Relaxed structures from a DFT study of SiMeCl3 adsorbed on amorphous SiO2 with 4.1 OH per nm²

They can include metastable forms and reference structures, such as a clean host or a free molecule. Learned potentials proposed many of the starting structures, and made any amorphous part.

A slab (CCl3H15O60Si30), relaxed in r2SCAN+rVV10 with the first 34 atoms held:
109
Lattice="12.0481 0 0 -0.1842 12.0409 0 0 0 32" pbc="T T F"
H 6.495 8.504 5
H 1.397 2.37 5.221
H 5.891 4.253 5.189
H 11.44 11.547 5.236
O 0.269 11.591 5.618
O 0.771 2.226 5.933
O 8.161 3.645 6.092
H 10.633 4.226 6.212
Si 6.606 3.958 6.436
Si 6.571 8.685 6.449
Si 0.771 0.764 6.654
O 7.192 10.182 6.744
H 2.94 4.14 6.884
Si 9.444 3.98 7.027
O 5.941 2.668 7.147
O 7.549 7.546 7.092
O 5.076 8.57 7.086
O 2.237 0.405 7.21
O 6.488 5.182 7.481
O 9.145 0.083 7.704
O 11.695 0.874 7.784
O 9.067 5.368 7.81
O 3.884 10.753 7.875
O 9.703 2.679 7.951
Si 7.654 6.183 7.968
Si 7.948 10.878 8
Si 3.326 0.06 8.346
Si 10.2 1.178 8.301
Si 4.285 9.267 8.312
O 8.806 9.659 8.647
O 2.967 8.441 8.835
O 6.863 11.426 9.101
O 5.329 9.28 9.562
O 2.308 11.819 9.685
Si 3.013 4.291 8.329
O 3.001 5.886 8.466
O 4.471 1.165 8.66
Si 5.365 2.516 8.669
O 4.385 3.749 8.988
O 1.805 3.574 9.141
O 7.321 6.417 9.537
Si 2.845 7.022 9.572
O 6.53 2.624 9.808
O 10.353 1.094 9.902
Si 9.193 9.47 10.216
O 1.396 6.807 10.272
O 11.73 3.275 10.547
O 10.679 9.993 10.498
O 4.129 7.029 10.577
Si 1.299 3.309 10.659
O 8.996 7.957 10.718
Si 7.107 11.492 10.704
O 9.046 3.182 10.77
Si 10.454 2.363 10.913
Si 4.958 8.4 10.911
O 7.973 0.861 11.025
Si 7.615 2.433 11.002
Si 7.652 7.078 10.968
Si 2.008 0.285 11.14
O 8.173 10.357 11.105
O 1.951 1.918 11.216
O 0.329 11.79 11.364
O 6.403 7.992 11.493
O 1.692 4.585 11.611
Si 1.173 6.128 11.733
O 5.864 11.338 11.729
Si 11.432 10.572 11.804
O 3.971 9.262 11.851
O 7.934 6.043 12.172
O 11.713 6.143 12.344
O 0.246 9.319 12.348
O 2.756 11.622 12.269
O 10.722 1.829 12.406
O 7.143 2.751 12.516
O 1.963 7.172 12.709
O 10.372 11.212 12.879
Si 3.366 10.278 12.957
Si 1.176 8.453 13.362
Si 5.946 11.285 13.38
Si 10.305 0.69 13.465
Cl 4.485 4.591 13.526
H 7.996 10.392 13.471
Si 8.242 6.444 13.732
O 8.745 0.918 13.801
Si 11.2 6.604 13.837
O 9.703 7.177 13.755
Si 7.393 1.846 13.867
O 2.284 9.496 13.887
O 7.122 10.262 13.859
O 4.564 10.69 13.941
O 6.222 0.736 13.964
H 7.005 8.301 14.138
O 7.111 7.37 14.387
O 0.14 7.774 14.413
O 8.376 5.091 14.629
Cl 1.694 3.184 14.674
O 11.252 0.939 14.754
O 11.131 5.322 14.839
H 11.891 4.731 14.92
H 9.289 4.926 14.923
H 7.588 3.697 15.037
O 7.328 2.761 15.172
Si 3.391 4.24 15.202
H 11.194 0.343 15.502
H 4.657 2.336 16.029
Cl 2.743 6.027 15.952
C 4.331 3.287 16.451
H 5.22 3.84 16.756
H 3.705 3.101 17.326

A slab (CCl3H15O60Si30), relaxed in r2SCAN+rVV10 with the first 34 atoms held:
109
Lattice="12.0481 0 0 -0.1842 12.0409 0 0 0 32" pbc="T T F"
H 6.495 8.504 5
H 1.397 2.37 5.221
H 5.891 4.253 5.189
H 11.44 11.547 5.236
O 0.269 11.591 5.618
O 0.771 2.226 5.933
O 8.161 3.645 6.092
H 10.633 4.226 6.212
Si 6.606 3.958 6.436
Si 6.571 8.685 6.449
Si 0.771 0.764 6.654
O 7.192 10.182 6.744
H 2.94 4.14 6.884
Si 9.444 3.98 7.027
O 5.941 2.668 7.147
O 7.549 7.546 7.092
O 5.076 8.57 7.086
O 2.237 0.405 7.21
O 6.488 5.182 7.481
O 9.145 0.083 7.704
O 11.695 0.874 7.784
O 9.067 5.368 7.81
O 3.884 10.753 7.875
O 9.703 2.679 7.951
Si 7.654 6.183 7.968
Si 7.948 10.878 8
Si 3.326 0.06 8.346
Si 10.2 1.178 8.301
Si 4.285 9.267 8.312
O 8.806 9.659 8.647
O 2.967 8.441 8.835
O 6.863 11.426 9.101
O 5.329 9.28 9.562
O 2.308 11.819 9.685
Si 3.014 4.297 8.33
O 3.017 5.893 8.462
O 4.473 1.163 8.66
Si 5.365 2.515 8.668
O 4.382 3.745 8.989
O 1.801 3.603 9.154
O 7.319 6.419 9.536
Si 2.851 7.022 9.574
O 6.531 2.625 9.807
O 10.354 1.092 9.902
Si 9.198 9.47 10.213
O 1.406 6.792 10.278
O 10.689 9.986 10.485
O 11.73 3.272 10.559
O 4.132 7.033 10.583
Si 1.297 3.316 10.669
O 8.998 7.957 10.716
Si 7.112 11.492 10.704
O 9.05 3.181 10.769
Si 10.455 2.356 10.919
Si 4.96 8.405 10.914
O 7.972 0.863 11.029
Si 7.617 2.436 10.999
Si 7.652 7.082 10.965
Si 2.011 0.288 11.138
O 8.182 10.36 11.102
O 1.957 1.921 11.203
O 0.333 11.792 11.366
O 6.406 7.999 11.493
O 1.683 4.58 11.643
Si 1.177 6.13 11.747
O 5.872 11.336 11.732
Si 11.437 10.569 11.793
O 3.975 9.269 11.853
O 7.928 6.045 12.17
O 11.712 6.161 12.35
O 0.256 9.318 12.336
O 2.765 11.632 12.267
O 10.715 1.815 12.411
O 7.147 2.761 12.514
O 1.969 7.178 12.717
O 10.363 11.199 12.855
Si 3.372 10.289 12.957
Si 1.183 8.466 13.361
Si 5.953 11.292 13.383
Si 10.303 0.659 13.465
H 8.015 10.421 13.532
Cl 4.454 4.412 13.568
Si 8.24 6.459 13.724
O 9.7 7.188 13.737
O 8.751 0.934 13.81
Si 11.201 6.632 13.839
Si 7.398 1.856 13.863
O 2.291 9.507 13.886
O 7.125 10.272 13.872
O 4.571 10.699 13.942
O 6.226 0.747 13.96
H 7.014 8.322 14.141
O 7.112 7.387 14.379
O 0.147 7.792 14.417
Cl 1.878 2.523 14.515
O 8.377 5.109 14.628
O 11.239 0.704 14.781
O 11.147 5.358 14.86
H 7.583 3.712 15.034
H 9.278 4.965 14.96
O 7.339 2.772 15.171
Si 3.325 3.826 15.15
H -0.067 5.061 15.242
H 11.23 1.487 15.334
Cl 2.314 5.484 15.852
H 4.835 2.186 16.106
C 4.327 3.075 16.484
H 5.089 3.776 16.826
H 3.686 2.798 17.322

A slab (CCl3H15O60Si30), relaxed in r2SCAN+rVV10 with the first 34 atoms held:
109
Lattice="12.0481 0 0 -0.1842 12.0409 0 0 0 32" pbc="T T F"
H 6.495 8.504 5
H 1.397 2.37 5.221
H 5.891 4.253 5.189
H 11.44 11.547 5.236
O 0.269 11.591 5.618
O 0.771 2.226 5.933
O 8.161 3.645 6.092
H 10.633 4.226 6.212
Si 6.606 3.958 6.436
Si 6.571 8.685 6.449
Si 0.771 0.764 6.654
O 7.192 10.182 6.744
H 2.94 4.14 6.884
Si 9.444 3.98 7.027
O 5.941 2.668 7.147
O 7.549 7.546 7.092
O 5.076 8.57 7.086
O 2.237 0.405 7.21
O 6.488 5.182 7.481
O 9.145 0.083 7.704
O 11.695 0.874 7.784
O 9.067 5.368 7.81
O 3.884 10.753 7.875
O 9.703 2.679 7.951
Si 7.654 6.183 7.968
Si 7.948 10.878 8
Si 3.326 0.06 8.346
Si 10.2 1.178 8.301
Si 4.285 9.267 8.312
O 8.806 9.659 8.647
O 2.967 8.441 8.835
O 6.863 11.426 9.101
O 5.329 9.28 9.562
O 2.308 11.819 9.685
Si 3.014 4.295 8.33
O 3.007 5.891 8.462
O 4.471 1.165 8.66
Si 5.366 2.516 8.669
O 4.385 3.749 8.988
O 1.807 3.588 9.151
O 7.323 6.418 9.538
Si 2.848 7.021 9.573
O 6.53 2.625 9.809
O 10.357 1.095 9.901
Si 9.198 9.472 10.214
O 1.405 6.792 10.282
O 11.731 3.28 10.549
O 10.684 9.998 10.49
O 4.134 7.03 10.575
Si 1.299 3.313 10.668
O 9.001 7.959 10.716
Si 7.111 11.491 10.704
O 9.047 3.183 10.769
Si 10.457 2.364 10.912
Si 4.96 8.401 10.911
O 7.975 0.861 11.022
Si 7.617 2.432 11.001
Si 7.655 7.083 10.967
Si 2.016 0.287 11.141
O 8.18 10.359 11.105
O 1.95 1.919 11.217
O 0.343 11.78 11.375
O 6.406 7.998 11.493
O 1.692 4.577 11.637
Si 1.18 6.123 11.749
O 5.871 11.331 11.732
O 3.969 9.261 11.85
Si 11.438 10.565 11.801
O 7.934 6.054 12.177
O 0.239 9.299 12.336
O 2.782 11.638 12.263
O 10.727 1.825 12.402
O 11.72 6.146 12.362
O 7.149 2.746 12.518
O 1.972 7.175 12.717
O 10.383 11.204 12.88
Si 3.374 10.287 12.951
Cl 4.776 5.058 13.419
Si 1.182 8.459 13.361
Si 5.957 11.277 13.383
Si 10.321 0.684 13.462
H 8.009 10.394 13.48
Si 8.242 6.462 13.733
O 9.703 7.194 13.745
O 8.758 0.905 13.796
Si 11.2 6.624 13.847
Si 7.409 1.835 13.863
O 2.272 9.526 13.872
O 7.133 10.255 13.86
O 4.575 10.679 13.941
O 6.238 0.727 13.965
H 7.017 8.326 14.154
O 7.122 7.394 14.4
O 0.151 7.784 14.422
O 8.371 5.112 14.64
O 11.271 0.938 14.747
H 9.283 4.948 14.938
O 11.113 5.361 14.871
H 7.61 3.692 15.028
Cl 2.155 4.07 15.133
H 11.924 4.894 15.105
O 7.361 2.754 15.168
Si 3.921 5.147 15.26
H 11.256 0.311 15.472
Cl 3.454 7.076 15.719
H 5.254 3.404 16.338
C 4.985 4.434 16.567
H 5.903 5.022 16.636
H 4.467 4.477 17.527
